Relaxed structures from a DFT study of one Li atom on free-standing monolayer 1H-WS2 with a vacancy of one W and three of its S neighbours (cut from the upper face)

They can include metastable forms and reference structures, such as a clean host or a free molecule. Learned potentials proposed many of the starting structures, and made any amorphous part.

A slab (LiS51W26, net moment 1 μB), relaxed in r2SCAN+rVV10:
78
Lattice="14.2655 8.2362 0 -14.2655 8.2362 0 0 0 17" pbc="T T F"
S -3.163 1.826 6.217
S -1.608 4.601 6.235
S 9.493 7.324 6.246
S -4.771 4.563 6.33
S 1.622 4.598 6.256
S 4.754 4.565 6.316
S -9.553 7.289 6.338
S -6.359 7.309 6.342
S -3.185 7.325 6.314
S 0.001 7.346 6.295
S 3.18 7.338 6.317
S 6.334 7.328 6.316
S -11.109 9.986 6.313
S -7.941 10.057 6.326
S -4.767 10.052 6.323
S -1.583 10.077 6.319
S 1.585 10.084 6.323
S 4.757 10.085 6.339
S 7.93 10.079 6.331
S -6.347 12.8 6.307
S -3.151 12.777 6.275
S 0.061 12.857 6.312
S 3.158 12.862 6.344
S 6.324 12.814 6.362
S 0.067 1.628 6.558
S -1.299 15.629 6.713
W -1.554 2.768 7.716
W 11.097 8.21 7.731
W 1.557 2.808 7.777
W 0.002 5.485 7.826
W -4.735 13.73 7.842
W -1.615 13.681 7.821
W -4.707 2.718 7.867
W 4.74 2.74 7.881
W -6.341 5.481 7.91
W -3.164 5.485 7.867
W 3.17 5.5 7.875
W 6.339 5.493 7.872
W -11.115 8.205 7.898
W -7.944 8.236 7.898
W -4.762 8.23 7.893
W -1.59 8.238 7.868
W 1.585 8.243 7.875
W 4.758 8.243 7.891
W 7.937 8.23 7.871
W -6.347 10.976 7.883
W -3.181 10.975 7.884
W -0.004 10.998 7.884
W 3.163 10.997 7.895
W 6.348 10.978 7.909
W 1.579 13.749 7.918
W 4.728 13.73 7.923
S -13.02 7.521 9.077
S -2.963 1.723 9.354
S 3.055 1.863 9.419
S -4.72 4.542 9.442
S -1.545 4.51 9.373
S 1.54 4.566 9.406
S 4.752 4.578 9.437
S 7.943 4.591 9.421
S -3.161 7.305 9.44
S -0.006 7.3 9.413
S 3.164 7.322 9.445
S 6.357 7.32 9.442
S 9.592 7.326 9.383
S 7.974 10.05 9.443
S -7.943 10.078 9.449
S -1.586 10.064 9.44
S 1.569 10.07 9.444
S -3.177 12.84 9.428
S -0.056 12.872 9.449
S -9.546 7.343 9.475
S -6.345 7.319 9.462
S -4.761 10.065 9.452
S 4.751 10.069 9.463
S 3.105 12.825 9.475
S 6.34 12.804 9.476
Li -11.472 8.108 10.783

A slab (LiS51W26, net moment 1 μB), relaxed in r2SCAN+rVV10:
78
Lattice="14.2655 8.2362 0 -14.2655 8.2362 0 0 0 17" pbc="T T F"
S -1.613 4.639 6.496
S 1.622 4.633 6.509
S 9.486 7.316 6.518
S 11.125 10.047 6.498
S 0.048 1.775 6.568
S -4.766 4.553 6.606
S 4.749 4.554 6.58
S -9.544 7.284 6.605
S -6.353 7.299 6.614
S -3.192 7.328 6.588
S 3.187 7.342 6.587
S 6.334 7.323 6.592
S 0.001 7.375 6.553
S -11.129 9.956 6.565
S -7.95 10.047 6.595
S -4.772 10.054 6.595
S -1.587 10.083 6.592
S 1.592 10.09 6.595
S 4.77 10.084 6.614
S 7.941 10.074 6.612
S -6.353 12.796 6.58
S -3.148 12.785 6.553
S 6.33 12.81 6.641
S 0.052 12.855 6.576
S 3.163 12.854 6.618
S -1.27 15.668 7.039
W -1.496 2.795 7.952
W 1.512 2.811 7.993
W 11.093 8.167 8.01
W -4.688 2.708 8.141
W 4.71 2.724 8.137
W -3.168 5.486 8.141
W 0.002 5.516 8.073
W 3.173 5.497 8.136
W 6.331 5.483 8.144
W -1.591 8.245 8.139
W 1.588 8.249 8.143
W -4.741 13.727 8.117
W -1.606 13.683 8.101
W -6.334 5.475 8.187
W -11.104 8.176 8.189
W -7.944 8.223 8.165
W -4.765 8.231 8.166
W 4.762 8.242 8.166
W 7.938 8.223 8.15
W -6.358 10.97 8.152
W -3.186 10.978 8.157
W -0.002 11 8.155
W 3.173 10.993 8.167
W 6.358 10.975 8.189
W 1.57 13.735 8.189
W 4.732 13.735 8.197
S -13.083 7.566 9.138
S -2.907 1.715 9.601
S -1.526 4.533 9.639
S 2.993 1.841 9.653
S -4.714 4.531 9.718
S 1.529 4.57 9.654
S 4.74 4.554 9.702
S 7.933 4.581 9.692
S -6.346 7.316 9.737
S -3.162 7.312 9.712
S -0.004 7.315 9.681
S 3.164 7.319 9.712
S 6.353 7.31 9.717
S 9.583 7.314 9.669
S 7.989 10.045 9.72
S -7.967 10.07 9.71
S -4.771 10.067 9.723
S -1.588 10.069 9.712
S 1.575 10.072 9.715
S 4.758 10.067 9.74
S -3.18 12.841 9.702
S 3.107 12.827 9.747
S -0.056 12.871 9.725
S -9.548 7.353 9.754
S 6.341 12.806 9.753
Li 0.024 2.741 10.504

A slab (LiS51W26, net moment 1 μB), relaxed in r2SCAN+rVV10:
78
Lattice="14.2655 8.2362 0 -14.2655 8.2362 0 0 0 17" pbc="T T F"
Li -13.365 7.739 6.652
S -3.184 1.838 7.068
S -1.609 4.604 7.096
S 1.622 4.597 7.12
S 9.478 7.326 7.1
S -3.163 12.773 7.127
S -4.771 4.568 7.192
S 4.744 4.554 7.177
S -9.548 7.284 7.211
S -6.354 7.306 7.204
S -3.183 7.329 7.175
S 0.002 7.346 7.159
S 3.178 7.338 7.181
S 6.327 7.326 7.176
S -11.13 9.951 7.177
S -7.945 10.049 7.184
S -4.767 10.052 7.182
S -1.575 10.086 7.178
S 1.589 10.091 7.184
S 4.76 10.085 7.204
S 7.922 10.081 7.193
S -6.357 12.798 7.162
S 6.331 12.815 7.228
S 0.078 12.89 7.176
S 3.18 12.862 7.211
S 0.066 1.66 7.397
S -1.372 15.601 7.459
W -1.577 2.767 8.577
W 11.081 8.221 8.582
W -4.713 2.72 8.726
W 1.576 2.813 8.653
W -3.161 5.487 8.729
W 0.002 5.481 8.689
W 3.164 5.497 8.737
W 6.331 5.487 8.729
W -1.588 8.244 8.728
W 1.585 8.248 8.737
W 7.933 8.228 8.731
W -9.54 10.958 8.738
W -6.352 10.974 8.738
W -3.18 10.982 8.74
W 0.004 11.014 8.74
W -4.743 13.731 8.694
W -1.636 13.692 8.666
W -9.523 5.497 8.794
W -6.335 5.482 8.775
W -11.118 8.172 8.799
W -7.94 8.23 8.759
W -4.76 8.23 8.754
W 4.757 8.242 8.754
W 3.167 10.996 8.759
W 6.349 10.979 8.775
W 1.616 13.773 8.794
S -13.019 7.521 9.928
S -2.973 1.721 10.213
S -1.546 4.506 10.235
S 9.589 7.325 10.238
S 3.048 1.845 10.287
S -4.716 4.542 10.306
S -7.915 4.568 10.348
S 1.541 4.567 10.276
S 4.746 4.561 10.294
S 7.937 4.589 10.275
S -9.538 7.349 10.348
S -6.341 7.321 10.328
S -3.157 7.31 10.301
S -0.007 7.303 10.274
S 3.162 7.322 10.307
S 6.354 7.313 10.302
S 7.973 10.047 10.306
S -7.949 10.075 10.306
S -4.763 10.07 10.308
S -1.579 10.077 10.296
S 1.567 10.079 10.306
S 4.753 10.066 10.328
S -3.184 12.849 10.283
S 3.126 12.823 10.345
S -0.067 12.899 10.298

A slab (LiS51W26, net moment 1 μB), relaxed in r2SCAN+rVV10:
78
Lattice="14.2655 8.2362 0 -14.2655 8.2362 0 0 0 17" pbc="T T F"
Li 12.814 8.955 6.222
S -3.161 1.83 7.511
S -1.604 4.637 7.514
S 1.637 4.619 7.539
S 9.467 7.307 7.543
S 0.081 1.79 7.61
S -4.772 4.563 7.626
S 4.759 4.561 7.615
S -9.541 7.299 7.635
S -6.348 7.304 7.643
S -3.184 7.327 7.619
S 3.185 7.342 7.621
S 6.328 7.324 7.625
S 0.007 7.362 7.591
S -11.097 9.991 7.587
S -7.93 10.049 7.626
S -4.763 10.05 7.631
S -1.582 10.076 7.627
S 1.593 10.084 7.629
S 4.76 10.084 7.645
S 7.919 10.075 7.633
S -6.351 12.793 7.616
S -3.154 12.775 7.588
S 0.051 12.842 7.603
S 3.157 12.857 7.648
S 6.322 12.818 7.667
S -1.314 15.629 8.024
W -1.508 2.806 8.98
W 1.566 2.812 9.045
W 11.067 8.165 9.033
W 0.009 5.493 9.107
W -1.606 13.662 9.135
W -9.539 5.509 9.223
W -6.335 5.479 9.211
W -3.157 5.477 9.161
W 3.17 5.496 9.169
W 6.335 5.486 9.178
W -11.103 8.215 9.205
W -7.935 8.226 9.196
W -4.759 8.225 9.199
W -1.585 8.236 9.173
W 1.59 8.244 9.179
W 4.758 8.243 9.199
W 7.932 8.227 9.179
W -9.53 10.965 9.169
W -6.347 10.969 9.189
W -3.18 10.974 9.194
W 0.001 10.995 9.188
W 3.169 10.995 9.2
W 6.348 10.98 9.214
W 9.554 10.951 9.156
W -4.744 13.726 9.152
W 1.56 13.738 9.214
S -13.108 7.595 10.087
S -2.929 1.726 10.608
S 3.033 1.857 10.694
S -4.712 4.528 10.738
S -1.52 4.505 10.662
S 1.537 4.55 10.689
S 4.745 4.56 10.736
S 7.936 4.582 10.73
S -3.155 7.295 10.742
S 0 7.295 10.713
S 3.164 7.314 10.748
S 9.579 7.318 10.7
S -7.951 10.068 10.747
S -1.581 10.06 10.748
S 1.576 10.069 10.75
S 7.981 10.053 10.745
S -3.18 12.838 10.739
S -7.93 4.578 10.778
S -6.343 7.313 10.768
S 6.353 7.315 10.75
S -9.557 7.366 10.777
S -4.762 10.06 10.76
S 4.755 10.071 10.772
S 3.102 12.838 10.773
S -0.051 12.87 10.759

A slab (LiS51W26, net moment 1 μB), relaxed in r2SCAN+rVV10:
78
Lattice="14.2655 8.2362 0 -14.2655 8.2362 0 0 0 17" pbc="T T F"
Li 11.219 8.12 6.157
S -3.14 1.834 7.598
S -1.59 4.612 7.617
S 9.45 7.3 7.596
S -3.168 12.757 7.612
S -7.938 4.59 7.733
S -4.761 4.574 7.704
S 1.625 4.574 7.658
S 4.75 4.568 7.696
S -9.555 7.311 7.714
S -6.351 7.308 7.712
S -3.176 7.328 7.692
S 0.011 7.337 7.683
S 3.179 7.335 7.697
S 6.327 7.33 7.688
S -11.103 10.01 7.673
S -4.763 10.045 7.689
S -7.939 10.051 7.698
S -1.569 10.07 7.682
S 1.597 10.08 7.692
S 4.766 10.083 7.708
S 7.933 10.091 7.694
S -6.369 12.783 7.663
S 0.059 12.853 7.654
S 3.173 12.85 7.7
S -1.473 15.544 7.697
S 0.061 1.534 8.117
W -1.529 2.796 9.107
W 11.097 8.155 9.08
W -1.64 13.721 9.124
W -4.705 2.719 9.23
W 1.616 2.788 9.201
W -3.155 5.49 9.248
W 0.008 5.481 9.221
W 6.342 5.491 9.241
W -1.583 8.242 9.245
W 7.941 8.239 9.231
W -6.344 10.972 9.247
W -3.171 10.981 9.236
W 0.004 11.007 9.237
W -4.747 13.712 9.182
W 4.742 2.738 9.257
W -9.541 5.507 9.288
W -6.334 5.485 9.282
W 3.174 5.504 9.262
W -7.937 8.23 9.267
W -4.757 8.23 9.266
W 1.592 8.248 9.255
W 4.761 8.246 9.265
W -11.117 8.253 9.28
W 3.173 10.996 9.261
W 6.353 10.984 9.276
W 1.593 13.739 9.269
S 1.138 15.785 10.154
S 9.597 7.3 10.735
S 11.306 9.921 10.696
S 3.089 1.845 10.825
S -4.715 4.537 10.814
S -1.545 4.52 10.772
S -7.93 4.579 10.843
S 1.559 4.569 10.806
S 4.762 4.576 10.816
S -6.343 7.32 10.838
S -3.157 7.314 10.818
S 0.001 7.309 10.797
S 3.172 7.331 10.827
S 6.369 7.323 10.809
S -9.567 7.367 10.84
S -7.933 10.071 10.818
S -4.749 10.076 10.815
S -1.576 10.083 10.803
S 1.572 10.087 10.813
S 4.76 10.074 10.833
S 7.983 10.054 10.809
S -6.318 12.822 10.784
S 3.107 12.83 10.842
S -3.165 12.866 10.759
S -0.086 12.913 10.768

A slab (LiS51W26, net moment 1 μB), relaxed in r2SCAN+rVV10:
78
Lattice="14.2655 8.2362 0 -14.2655 8.2362 0 0 0 17" pbc="T T F"
Li -1.339 0.907 6.222
S -1.596 4.618 7.545
S 9.447 7.307 7.514
S 11.098 10.06 7.511
S -3.184 12.745 7.537
S -4.767 4.577 7.633
S 1.624 4.579 7.59
S 4.747 4.568 7.628
S -9.557 7.31 7.649
S -6.354 7.308 7.645
S -3.18 7.33 7.625
S 0.009 7.339 7.616
S 3.179 7.335 7.632
S 6.326 7.33 7.619
S -11.097 10.007 7.606
S -4.767 10.043 7.621
S -7.939 10.051 7.63
S -1.572 10.07 7.614
S 1.597 10.079 7.626
S 4.765 10.082 7.643
S 7.926 10.088 7.626
S -6.374 12.785 7.591
S 3.174 12.85 7.634
S 0.064 12.853 7.587
S -1.514 15.508 7.605
S -7.941 4.588 7.667
S 0.074 1.555 8.032
W -1.541 2.803 9.035
W 11.08 8.141 8.981
W -1.656 13.712 9.043
W 1.63 2.795 9.139
W -4.754 13.718 9.106
W -4.709 2.723 9.156
W 4.743 2.738 9.19
W -6.337 5.485 9.215
W -3.16 5.489 9.179
W 0.006 5.481 9.153
W 3.171 5.503 9.196
W 6.339 5.491 9.173
W -7.939 8.23 9.2
W -4.761 8.23 9.199
W -1.585 8.242 9.178
W 1.591 8.249 9.189
W 4.761 8.245 9.199
W 7.942 8.232 9.161
W -11.118 8.251 9.216
W -6.346 10.973 9.179
W -3.176 10.979 9.168
W 0.003 11.007 9.168
W 3.172 10.995 9.195
W 6.351 10.983 9.211
W 1.601 13.745 9.205
W 4.724 13.743 9.223
S 1.135 15.788 10.093
S 11.302 9.91 10.609
S -4.717 4.534 10.745
S -1.55 4.517 10.701
S 1.556 4.572 10.742
S 4.761 4.576 10.749
S 7.947 4.588 10.713
S -0.002 7.309 10.73
S 6.369 7.321 10.742
S 9.603 7.3 10.661
S -4.753 10.076 10.748
S -1.577 10.084 10.735
S 1.569 10.089 10.747
S 7.986 10.053 10.738
S -3.172 12.867 10.687
S -0.093 12.919 10.691
S 3.094 1.845 10.762
S -7.93 4.579 10.778
S -6.345 7.32 10.772
S -3.16 7.313 10.75
S 3.171 7.33 10.76
S -9.566 7.366 10.775
S -7.932 10.073 10.751
S 4.759 10.073 10.768
S 3.107 12.83 10.777

A slab (LiS51W26, net moment 1 μB), relaxed in r2SCAN+rVV10:
78
Lattice="14.2655 8.2362 0 -14.2655 8.2362 0 0 0 17" pbc="T T F"
S -3.169 1.829 6.853
S -1.6 4.623 6.867
S 1.618 4.586 6.913
S 9.463 7.311 6.868
S 0.003 7.352 6.943
S -6.364 12.794 6.944
S -3.161 12.779 6.915
S -7.94 4.584 7.015
S -4.77 4.563 6.973
S 4.74 4.559 6.962
S -9.557 7.292 7.001
S -6.356 7.306 6.985
S -3.184 7.335 6.955
S 3.173 7.338 6.964
S 6.321 7.326 6.955
S -11.121 9.964 6.981
S -7.95 10.053 6.972
S -4.769 10.056 6.964
S -1.579 10.088 6.963
S 1.584 10.095 6.972
S 4.76 10.087 6.985
S 7.928 10.084 6.974
S 0.076 12.884 6.982
S 3.171 12.866 7.002
S 0.069 1.619 7.229
S -1.362 15.605 7.239
W -1.567 2.804 8.362
W 11.054 8.192 8.363
W -4.701 2.714 8.506
W 4.728 2.737 8.532
W 1.567 2.813 8.46
W -3.162 5.492 8.506
W 0.001 5.489 8.474
W 3.163 5.499 8.525
W 6.328 5.49 8.512
W 9.513 5.491 8.476
W -7.939 8.229 8.545
W -4.762 8.233 8.534
W -1.591 8.247 8.512
W 4.754 8.243 8.534
W 7.928 8.229 8.507
W 1.584 8.251 8.522
W -6.354 10.974 8.522
W -3.182 10.983 8.526
W -0.007 11.008 8.533
W 3.169 10.997 8.545
W -1.651 13.706 8.464
W -9.528 5.501 8.585
W -6.333 5.482 8.557
W -11.084 8.2 8.603
W 6.352 10.98 8.557
W 1.62 13.734 8.603
Li -0.516 0.307 9.303
S -12.872 7.431 9.876
S -2.936 1.696 9.998
S -1.55 4.529 10.022
S 9.568 7.315 10.023
S 3.064 1.859 10.087
S -4.711 4.538 10.085
S -7.914 4.569 10.13
S 1.538 4.579 10.069
S 4.747 4.575 10.085
S 7.931 4.588 10.06
S -6.337 7.321 10.109
S -3.162 7.312 10.082
S -0.008 7.31 10.059
S 3.162 7.326 10.091
S 6.352 7.317 10.082
S -9.518 7.355 10.146
S 7.98 10.047 10.085
S -7.946 10.077 10.092
S -4.765 10.071 10.091
S -1.589 10.073 10.086
S 1.566 10.078 10.093
S 4.757 10.063 10.109
S -3.196 12.849 10.071
S 3.137 12.802 10.147
S -0.077 12.886 10.09

A slab (LiS51W26, net moment 1 μB), relaxed in r2SCAN+rVV10:
78
Lattice="14.2655 8.2362 0 -14.2655 8.2362 0 0 0 17" pbc="T T F"
S -3.177 1.833 6.877
S 3.185 1.84 6.88
S 1.614 4.646 6.906
S -1.608 4.652 6.901
S -9.432 7.313 6.902
S 9.421 7.302 6.872
S 12.657 7.311 6.873
S -3.235 12.746 6.869
S -0.003 12.809 6.872
S 3.229 12.751 6.895
S 7.874 4.548 6.969
S -7.88 4.558 6.988
S -4.741 4.572 6.995
S 4.748 4.568 6.993
S -6.313 7.314 7.003
S 3.176 7.348 7.004
S 6.319 7.316 6.997
S -3.167 7.35 7.003
S 0.006 7.367 6.99
S -7.936 10.067 6.992
S -4.771 10.052 6.996
S -1.568 10.081 6.986
S 1.587 10.081 6.994
S 4.782 10.054 7.002
S 7.945 10.075 6.988
S -0.01 1.687 7.199
S 1.464 15.618 7.182
W 11.052 8.155 8.333
W -1.682 13.735 8.326
W -1.567 2.833 8.385
W 1.585 2.818 8.382
W -11.031 8.198 8.378
W 1.678 13.702 8.375
W -4.699 2.72 8.524
W 4.712 2.721 8.531
W -9.503 5.491 8.504
W 0.003 5.496 8.508
W 9.5 5.486 8.472
W -7.919 8.226 8.548
W 7.934 8.226 8.533
W -3.174 10.997 8.531
W 0.006 11.049 8.521
W 3.19 10.99 8.548
W -6.316 5.484 8.563
W -3.153 5.506 8.551
W 3.163 5.502 8.55
W 6.326 5.483 8.555
W -4.75 8.242 8.575
W 4.762 8.239 8.575
W -1.579 8.265 8.561
W 1.59 8.263 8.563
W -6.355 10.975 8.554
W 6.366 10.974 8.56
Li -0.239 16.323 8.834
S 9.593 7.301 10.029
S -11.308 9.942 10.015
S 11.318 9.908 9.982
S -3.145 12.896 10.026
S -0.025 13.099 9.974
S -4.713 4.54 10.111
S -1.544 4.535 10.067
S 1.552 4.53 10.061
S 4.728 4.546 10.11
S -7.929 4.583 10.103
S 7.942 4.586 10.091
S -9.566 7.315 10.058
S -6.341 7.318 10.13
S -3.153 7.329 10.13
S 0.004 7.317 10.104
S 3.165 7.324 10.131
S 6.363 7.315 10.122
S -7.965 10.059 10.109
S -4.749 10.091 10.121
S -1.566 10.131 10.102
S 1.573 10.126 10.109
S 4.768 10.08 10.129
S 7.985 10.052 10.104
S 3.156 12.871 10.062

A slab (LiS51W26, net moment 1 μB), relaxed in r2SCAN+rVV10:
78
Lattice="14.2655 8.2362 0 -14.2655 8.2362 0 0 0 17" pbc="T T F"
S 3.151 1.826 6.541
S -12.642 7.298 6.502
S -9.399 7.295 6.542
S 3.246 12.728 6.544
S -0.006 12.828 6.543
S -3.179 1.835 6.553
S -7.859 4.537 6.63
S -1.613 4.636 6.579
S 1.604 4.651 6.569
S 9.446 7.315 6.58
S -3.222 12.759 6.571
S -4.74 4.567 6.663
S 4.737 4.562 6.666
S 7.883 4.557 6.659
S -6.31 7.319 6.666
S 3.168 7.346 6.674
S 6.316 7.305 6.674
S -3.169 7.35 6.673
S -0.005 7.369 6.658
S 4.772 10.042 6.667
S -7.946 10.072 6.656
S -4.778 10.057 6.674
S -1.583 10.089 6.667
S 1.57 10.081 6.657
S 7.941 10.057 6.663
S 0.006 1.643 6.91
S -1.414 15.648 6.922
W 1.534 2.834 8.046
W -11.071 8.118 7.967
W 1.696 13.761 7.97
W -1.578 2.806 8.056
W -9.477 5.472 8.132
W 11.047 8.202 8.058
W -1.682 13.724 8.051
W -4.711 2.72 8.202
W 4.688 2.706 8.189
W -6.318 5.48 8.222
W -3.158 5.504 8.22
W -0.003 5.498 8.176
W 3.151 5.5 8.22
W 6.314 5.475 8.233
W 9.504 5.491 8.178
W -7.923 8.229 8.203
W -4.754 8.24 8.246
W 4.753 8.233 8.246
W 7.92 8.219 8.221
W -1.585 8.267 8.234
W 1.58 8.263 8.232
W -6.367 10.972 8.232
W -3.188 10.993 8.222
W 3.177 10.983 8.204
W 6.36 10.968 8.222
W 0.001 11.058 8.192
S -11.344 9.883 9.626
S 0.036 13.113 9.631
S -2.97 1.717 9.687
S -1.548 4.527 9.731
S 1.538 4.531 9.737
S -9.579 7.29 9.69
S 9.571 7.314 9.732
S -3.155 12.874 9.738
S 3.163 12.886 9.691
S -4.723 4.546 9.778
S 4.706 4.526 9.777
S -7.928 4.577 9.758
S 7.928 4.581 9.774
S -6.352 7.313 9.79
S -3.157 7.326 9.801
S -0.003 7.316 9.774
S 3.153 7.322 9.8
S 6.342 7.307 9.802
S -7.989 10.053 9.773
S -4.766 10.08 9.801
S -1.568 10.132 9.779
S 1.566 10.127 9.774
S 4.757 10.081 9.791
S 7.967 10.053 9.779
Li -11.905 6.878 10.498

A slab (LiS51W26, net moment 1 μB), relaxed in r2SCAN+rVV10:
78
Lattice="14.2655 8.2362 0 -14.2655 8.2362 0 0 0 17" pbc="T T F"
S 9.443 7.307 6.739
S -3.129 1.821 6.761
S -1.586 4.616 6.777
S 1.628 4.579 6.818
S 6.328 7.338 6.847
S 0.016 7.352 6.843
S -11.099 10.008 6.845
S -1.563 10.09 6.846
S -6.375 12.788 6.82
S -3.181 12.767 6.773
S 0.076 12.895 6.834
S -1.503 15.55 6.839
S -7.924 4.594 6.911
S -4.749 4.564 6.879
S 4.748 4.573 6.857
S -9.549 7.315 6.889
S -6.343 7.308 6.884
S -3.17 7.335 6.857
S 3.182 7.347 6.859
S -7.937 10.054 6.864
S -4.76 10.051 6.853
S 1.599 10.103 6.861
S 4.778 10.096 6.88
S 7.953 10.099 6.869
S 3.188 12.866 6.874
S 0.071 1.518 7.275
W 11.085 8.135 8.203
W -1.506 2.8 8.264
W 9.506 5.487 8.339
W -1.666 13.762 8.279
W -4.674 2.712 8.404
W 4.745 2.747 8.424
W 1.614 2.795 8.366
W -3.147 5.494 8.414
W 0.014 5.491 8.379
W 3.175 5.512 8.422
W 6.339 5.498 8.401
W -7.931 8.236 8.438
W -4.75 8.238 8.432
W 7.943 8.238 8.393
W -1.576 8.257 8.407
W 1.595 8.264 8.417
W 4.765 8.253 8.428
W -6.343 10.979 8.41
W -3.168 10.991 8.4
W 0.004 11.032 8.405
W 3.181 11.009 8.431
W -9.527 5.514 8.467
W -6.319 5.486 8.458
W -11.101 8.26 8.461
W 6.368 10.989 8.453
W 1.627 13.755 8.456
S 1.188 15.778 9.429
S -1.534 4.528 9.93
S 7.943 4.592 9.944
S 9.591 7.301 9.891
S 11.373 9.881 9.871
S -3.178 12.879 9.919
S -0.094 12.948 9.93
S 3.095 1.865 9.995
S -4.695 4.536 9.986
S -7.914 4.583 10.021
S 1.561 4.58 9.966
S 4.763 4.587 9.978
S -6.331 7.327 10.007
S -3.147 7.323 9.981
S 0.006 7.321 9.956
S 3.172 7.34 9.987
S 6.368 7.327 9.971
S -9.55 7.376 10.018
S -7.928 10.081 9.984
S -4.746 10.086 9.978
S -1.572 10.098 9.967
S 1.571 10.103 9.978
S 4.767 10.078 10.001
S 8 10.051 9.978
S 3.127 12.831 10.022
Li 13.183 8.015 10.261
